Relaxed structures from a DFT study of the etch step *CuBr + *Br → CuBr2(g) (the Cu is an adatom, and takes Br from the terrace) on Cu(111) with 1.1 Br per nm² on its terrace

They can include metastable forms and reference structures, such as a clean host or a free molecule. Learned potentials proposed many of the starting structures, and made any amorphous part.

A slab (Br2Cu65), relaxed in r2SCAN+rVV10 with the first 32 atoms held:
67
Lattice="10.07 0 0 -5.035 8.7209 0 0 0 22.5" pbc="T T F"
Cu 0 1.454 6
Cu 2.518 1.454 6
Cu 5.035 1.454 6
Cu 7.553 1.454 6
Cu -1.259 3.634 6
Cu 1.259 3.634 6
Cu 3.776 3.634 6
Cu 6.294 3.634 6
Cu -2.517 5.814 6
Cu 0 5.814 6
Cu 2.517 5.814 6
Cu 5.035 5.814 6
Cu -3.776 7.994 6
Cu -1.259 7.994 6
Cu 1.259 7.994 6
Cu 3.776 7.994 6
Cu 1.259 0.727 8.056
Cu 3.776 0.727 8.056
Cu 6.294 0.727 8.056
Cu 8.811 0.727 8.056
Cu 0 2.907 8.056
Cu 2.517 2.907 8.056
Cu 5.035 2.907 8.056
Cu 7.552 2.907 8.056
Cu -1.259 5.087 8.056
Cu 1.259 5.087 8.056
Cu 3.776 5.087 8.056
Cu 6.294 5.087 8.056
Cu -2.518 7.267 8.056
Cu 0 7.267 8.056
Cu 2.518 7.267 8.056
Cu 5.035 7.267 8.056
Cu 2.515 0.009 10.093
Cu 10.062 0.011 10.098
Cu 1.254 2.193 10.105
Cu 3.777 2.186 10.12
Cu 6.281 2.183 10.116
Cu 8.805 2.187 10.105
Cu 2.524 4.342 10.105
Cu -0.003 4.356 10.072
Cu 5.026 4.352 10.123
Cu 7.536 4.352 10.13
Cu -3.779 6.546 10.09
Cu -1.267 6.546 10.076
Cu 3.777 6.55 10.082
Cu 1.249 6.555 10.086
Cu 2.496 8.71 10.131
Cu 5.047 0.006 10.159
Cu 2.48 1.444 12.12
Cu -0.004 1.461 12.143
Cu 7.578 1.454 12.121
Cu -2.532 5.833 12.126
Cu -0.064 5.804 12.059
Cu 2.563 5.823 12.053
Cu 5.047 5.849 12.109
Cu -3.785 8.004 12.142
Cu -1.297 7.988 12.123
Cu 3.795 8.006 12.136
Cu 5.018 1.421 12.18
Cu -1.241 3.638 12.162
Cu 1.236 3.641 12.184
Cu 3.719 3.662 12.214
Cu 6.329 3.66 12.189
Cu 1.259 7.969 12.267
Cu 1.261 5.318 13.934
Br 5.068 2.877 14.187
Br 1.353 7.511 14.731

A slab (Br2Cu65), relaxed in r2SCAN+rVV10 with the first 32 atoms held:
67
Lattice="10.07 0 0 -5.035 8.7209 0 0 0 22.5" pbc="T T F"
Cu 0 1.454 6
Cu 2.518 1.454 6
Cu 5.035 1.454 6
Cu 7.553 1.454 6
Cu -1.259 3.634 6
Cu 1.259 3.634 6
Cu 3.776 3.634 6
Cu 6.294 3.634 6
Cu -2.517 5.814 6
Cu 0 5.814 6
Cu 2.517 5.814 6
Cu 5.035 5.814 6
Cu -3.776 7.994 6
Cu -1.259 7.994 6
Cu 1.259 7.994 6
Cu 3.776 7.994 6
Cu 1.259 0.727 8.056
Cu 3.776 0.727 8.056
Cu 6.294 0.727 8.056
Cu 8.811 0.727 8.056
Cu 0 2.907 8.056
Cu 2.517 2.907 8.056
Cu 5.035 2.907 8.056
Cu 7.552 2.907 8.056
Cu -1.259 5.087 8.056
Cu 1.259 5.087 8.056
Cu 3.776 5.087 8.056
Cu 6.294 5.087 8.056
Cu -2.518 7.267 8.056
Cu 0 7.267 8.056
Cu 2.518 7.267 8.056
Cu 5.035 7.267 8.056
Cu 2.5 0.013 10.149
Cu 1.263 2.175 10.111
Cu 3.758 2.168 10.106
Cu 6.285 2.182 10.09
Cu 8.806 2.18 10.092
Cu -2.525 4.381 10.104
Cu -0.015 4.367 10.078
Cu 2.51 4.364 10.07
Cu 5.042 4.382 10.091
Cu -1.273 6.541 10.118
Cu 1.259 6.54 10.099
Cu 3.777 6.533 10.127
Cu 6.284 6.544 10.126
Cu -0.008 8.718 10.094
Cu 2.51 8.717 10.093
Cu 5.037 8.713 10.115
Cu -0.037 1.461 12.126
Cu 5.044 1.451 12.123
Cu 7.539 1.454 12.138
Cu -1.272 3.628 12.118
Cu 3.809 3.646 12.053
Cu 6.296 3.608 12.107
Cu 1.204 3.66 12.063
Cu -1.23 8.007 12.123
Cu 1.251 7.996 12.135
Cu 3.731 8.008 12.126
Cu -2.49 5.796 12.179
Cu 0.008 5.817 12.152
Cu 2.496 5.813 12.194
Cu 4.988 5.796 12.225
Cu -3.804 8.024 12.176
Cu 2.513 1.48 12.258
Cu 2.513 4.127 13.953
Br -3.71 6.581 14.194
Br 2.337 1.925 14.718

A slab (Br2Cu65), relaxed in r2SCAN+rVV10 with the first 32 atoms held:
67
Lattice="10.07 0 0 -5.035 8.7209 0 0 0 22.5" pbc="T T F"
Cu 0 1.454 6
Cu 2.518 1.454 6
Cu 5.035 1.454 6
Cu 7.553 1.454 6
Cu -1.259 3.634 6
Cu 1.259 3.634 6
Cu 3.776 3.634 6
Cu 6.294 3.634 6
Cu -2.517 5.814 6
Cu 0 5.814 6
Cu 2.517 5.814 6
Cu 5.035 5.814 6
Cu -3.776 7.994 6
Cu -1.259 7.994 6
Cu 1.259 7.994 6
Cu 3.776 7.994 6
Cu 1.259 0.727 8.056
Cu 3.776 0.727 8.056
Cu 6.294 0.727 8.056
Cu 8.811 0.727 8.056
Cu 0 2.907 8.056
Cu 2.517 2.907 8.056
Cu 5.035 2.907 8.056
Cu 7.552 2.907 8.056
Cu -1.259 5.087 8.056
Cu 1.259 5.087 8.056
Cu 3.776 5.087 8.056
Cu 6.294 5.087 8.056
Cu -2.518 7.267 8.056
Cu 0 7.267 8.056
Cu 2.518 7.267 8.056
Cu 5.035 7.267 8.056
Cu 2.515 0.009 10.092
Cu 10.062 0.011 10.094
Cu 1.253 2.192 10.1
Cu 3.775 2.188 10.119
Cu 6.281 2.184 10.114
Cu 8.805 2.188 10.102
Cu 2.523 4.344 10.103
Cu -0.003 4.357 10.07
Cu 5.025 4.352 10.123
Cu 7.535 4.351 10.128
Cu -1.267 6.547 10.077
Cu 3.775 6.549 10.08
Cu 6.29 6.545 10.089
Cu 1.249 6.555 10.084
Cu 2.495 8.711 10.13
Cu 5.045 0.008 10.155
Cu 2.48 1.442 12.118
Cu -0.005 1.459 12.139
Cu 7.577 1.455 12.12
Cu -2.532 5.834 12.121
Cu -0.061 5.806 12.059
Cu 2.558 5.827 12.055
Cu 5.044 5.851 12.108
Cu -3.786 8.004 12.138
Cu -1.297 7.99 12.121
Cu 3.793 8.006 12.131
Cu 5.018 1.426 12.175
Cu -1.24 3.64 12.159
Cu 1.236 3.633 12.172
Cu 3.714 3.666 12.218
Cu 6.329 3.663 12.185
Cu 1.259 7.976 12.259
Cu 1.256 5.28 13.933
Br 5.071 2.878 14.185
Br 1.25 7.481 14.718

A slab (Br2Cu65), relaxed in r2SCAN+rVV10 with the first 32 atoms held:
67
Lattice="10.07 0 0 -5.035 8.7209 0 0 0 22.5" pbc="T T F"
Cu 0 1.454 6
Cu 2.518 1.454 6
Cu 5.035 1.454 6
Cu 7.553 1.454 6
Cu -1.259 3.634 6
Cu 1.259 3.634 6
Cu 3.776 3.634 6
Cu 6.294 3.634 6
Cu -2.517 5.814 6
Cu 0 5.814 6
Cu 2.517 5.814 6
Cu 5.035 5.814 6
Cu -3.776 7.994 6
Cu -1.259 7.994 6
Cu 1.259 7.994 6
Cu 3.776 7.994 6
Cu 1.259 0.727 8.056
Cu 3.776 0.727 8.056
Cu 6.294 0.727 8.056
Cu 8.811 0.727 8.056
Cu 0 2.907 8.056
Cu 2.517 2.907 8.056
Cu 5.035 2.907 8.056
Cu 7.552 2.907 8.056
Cu -1.259 5.087 8.056
Cu 1.259 5.087 8.056
Cu 3.776 5.087 8.056
Cu 6.294 5.087 8.056
Cu -2.518 7.267 8.056
Cu 0 7.267 8.056
Cu 2.518 7.267 8.056
Cu 5.035 7.267 8.056
Cu -0.005 0.02 10.124
Cu 5.027 0.021 10.124
Cu 7.545 0 10.093
Cu -1.256 2.184 10.116
Cu 1.242 2.186 10.097
Cu 3.781 2.187 10.097
Cu 6.277 2.184 10.116
Cu -0.009 4.362 10.099
Cu 2.511 4.357 10.106
Cu 5.031 4.362 10.099
Cu 7.546 4.356 10.107
Cu -1.265 6.541 10.087
Cu 1.252 6.544 10.092
Cu 3.769 6.544 10.093
Cu 6.287 6.541 10.087
Cu -2.525 8.714 10.081
Cu 2.509 1.412 12.058
Cu 7.544 1.438 12.112
Cu -1.282 3.65 12.142
Cu 6.301 3.65 12.143
Cu 1.247 3.667 12.127
Cu 3.771 3.668 12.126
Cu -2.527 5.82 12.133
Cu -0.014 5.837 12.118
Cu 2.509 5.826 12.138
Cu 5.032 5.837 12.119
Cu -3.78 7.978 12.127
Cu -1.272 7.979 12.127
Cu 1.255 7.987 12.133
Cu 3.763 7.988 12.133
Cu -0.011 1.438 12.208
Cu 5.029 1.439 12.21
Cu 2.51 2.783 14.085
Br 0.24 2.614 14.521
Br 4.777 2.604 14.524

A slab (Br2Cu65), relaxed in r2SCAN+rVV10 with the first 32 atoms held:
67
Lattice="10.07 0 0 -5.035 8.7209 0 0 0 22.5" pbc="T T F"
Cu 0 1.454 6
Cu 2.518 1.454 6
Cu 5.035 1.454 6
Cu 7.553 1.454 6
Cu -1.259 3.634 6
Cu 1.259 3.634 6
Cu 3.776 3.634 6
Cu 6.294 3.634 6
Cu -2.517 5.814 6
Cu 0 5.814 6
Cu 2.517 5.814 6
Cu 5.035 5.814 6
Cu -3.776 7.994 6
Cu -1.259 7.994 6
Cu 1.259 7.994 6
Cu 3.776 7.994 6
Cu 1.259 0.727 8.056
Cu 3.776 0.727 8.056
Cu 6.294 0.727 8.056
Cu 8.811 0.727 8.056
Cu 0 2.907 8.056
Cu 2.517 2.907 8.056
Cu 5.035 2.907 8.056
Cu 7.552 2.907 8.056
Cu -1.259 5.087 8.056
Cu 1.259 5.087 8.056
Cu 3.776 5.087 8.056
Cu 6.294 5.087 8.056
Cu -2.518 7.267 8.056
Cu 0 7.267 8.056
Cu 2.518 7.267 8.056
Cu 5.035 7.267 8.056
Cu 2.51 0.017 10.115
Cu 5.027 0.001 10.09
Cu 10.062 0.004 10.116
Cu -1.259 2.184 10.109
Cu 1.256 2.18 10.113
Cu 3.759 2.17 10.097
Cu 6.287 2.183 10.091
Cu -0.005 4.359 10.105
Cu 2.508 4.366 10.099
Cu 5.035 4.379 10.096
Cu 7.547 4.367 10.091
Cu -1.267 6.546 10.09
Cu 1.257 6.544 10.104
Cu 3.775 6.543 10.112
Cu 6.276 6.539 10.114
Cu 2.515 8.716 10.109
Cu 5.043 1.449 12.126
Cu 7.541 1.459 12.142
Cu -1.287 3.642 12.126
Cu 3.806 3.617 12.066
Cu 6.301 3.627 12.127
Cu 1.222 3.654 12.133
Cu -2.517 5.815 12.133
Cu -0.022 5.826 12.139
Cu 2.481 5.835 12.134
Cu -3.771 7.989 12.118
Cu -1.26 7.991 12.133
Cu 1.234 8.013 12.125
Cu 2.527 1.447 12.206
Cu -0.026 1.453 12.154
Cu 5.047 5.808 12.203
Cu 3.764 8.016 12.154
Cu 2.61 4.306 14.097
Br 1.591 2.267 14.521
Br 3.846 6.227 14.512

A slab (Br2Cu65), relaxed in r2SCAN+rVV10 with the first 32 atoms held:
67
Lattice="10.07 0 0 -5.035 8.7209 0 0 0 22.5" pbc="T T F"
Cu 0 1.454 6
Cu 2.518 1.454 6
Cu 5.035 1.454 6
Cu 7.553 1.454 6
Cu -1.259 3.634 6
Cu 1.259 3.634 6
Cu 3.776 3.634 6
Cu 6.294 3.634 6
Cu -2.517 5.814 6
Cu 0 5.814 6
Cu 2.517 5.814 6
Cu 5.035 5.814 6
Cu -3.776 7.994 6
Cu -1.259 7.994 6
Cu 1.259 7.994 6
Cu 3.776 7.994 6
Cu 1.259 0.727 8.056
Cu 3.776 0.727 8.056
Cu 6.294 0.727 8.056
Cu 8.811 0.727 8.056
Cu 0 2.907 8.056
Cu 2.517 2.907 8.056
Cu 5.035 2.907 8.056
Cu 7.552 2.907 8.056
Cu -1.259 5.087 8.056
Cu 1.259 5.087 8.056
Cu 3.776 5.087 8.056
Cu 6.294 5.087 8.056
Cu -2.518 7.267 8.056
Cu 0 7.267 8.056
Cu 2.518 7.267 8.056
Cu 5.035 7.267 8.056
Cu 2.514 0.007 10.102
Cu 5.025 0.016 10.117
Cu 7.55 0.008 10.094
Cu 10.064 0.005 10.093
Cu 1.259 2.187 10.105
Cu 3.773 2.175 10.099
Cu 6.272 2.18 10.126
Cu 8.806 2.186 10.093
Cu -2.521 4.369 10.088
Cu -0.008 4.372 10.097
Cu 2.504 4.375 10.095
Cu 5.039 4.373 10.081
Cu -3.779 6.55 10.088
Cu -1.256 6.55 10.108
Cu 1.257 6.538 10.118
Cu 3.755 6.538 10.125
Cu 2.487 1.45 12.141
Cu -0.015 1.457 12.14
Cu 7.557 1.462 12.134
Cu -1.287 3.638 12.118
Cu 1.219 3.629 12.114
Cu 3.809 3.668 12.055
Cu 6.301 3.657 12.126
Cu -2.527 5.824 12.134
Cu 5.048 5.83 12.128
Cu -3.795 7.992 12.121
Cu -1.27 7.985 12.137
Cu 1.269 8.012 12.113
Cu 3.776 8.011 12.135
Cu 5.046 1.466 12.216
Cu -0.026 5.83 12.151
Cu 2.527 5.83 12.212
Cu 2.599 3.047 14.086
Br 3.929 1.209 14.539
Br 1.587 5.089 14.519
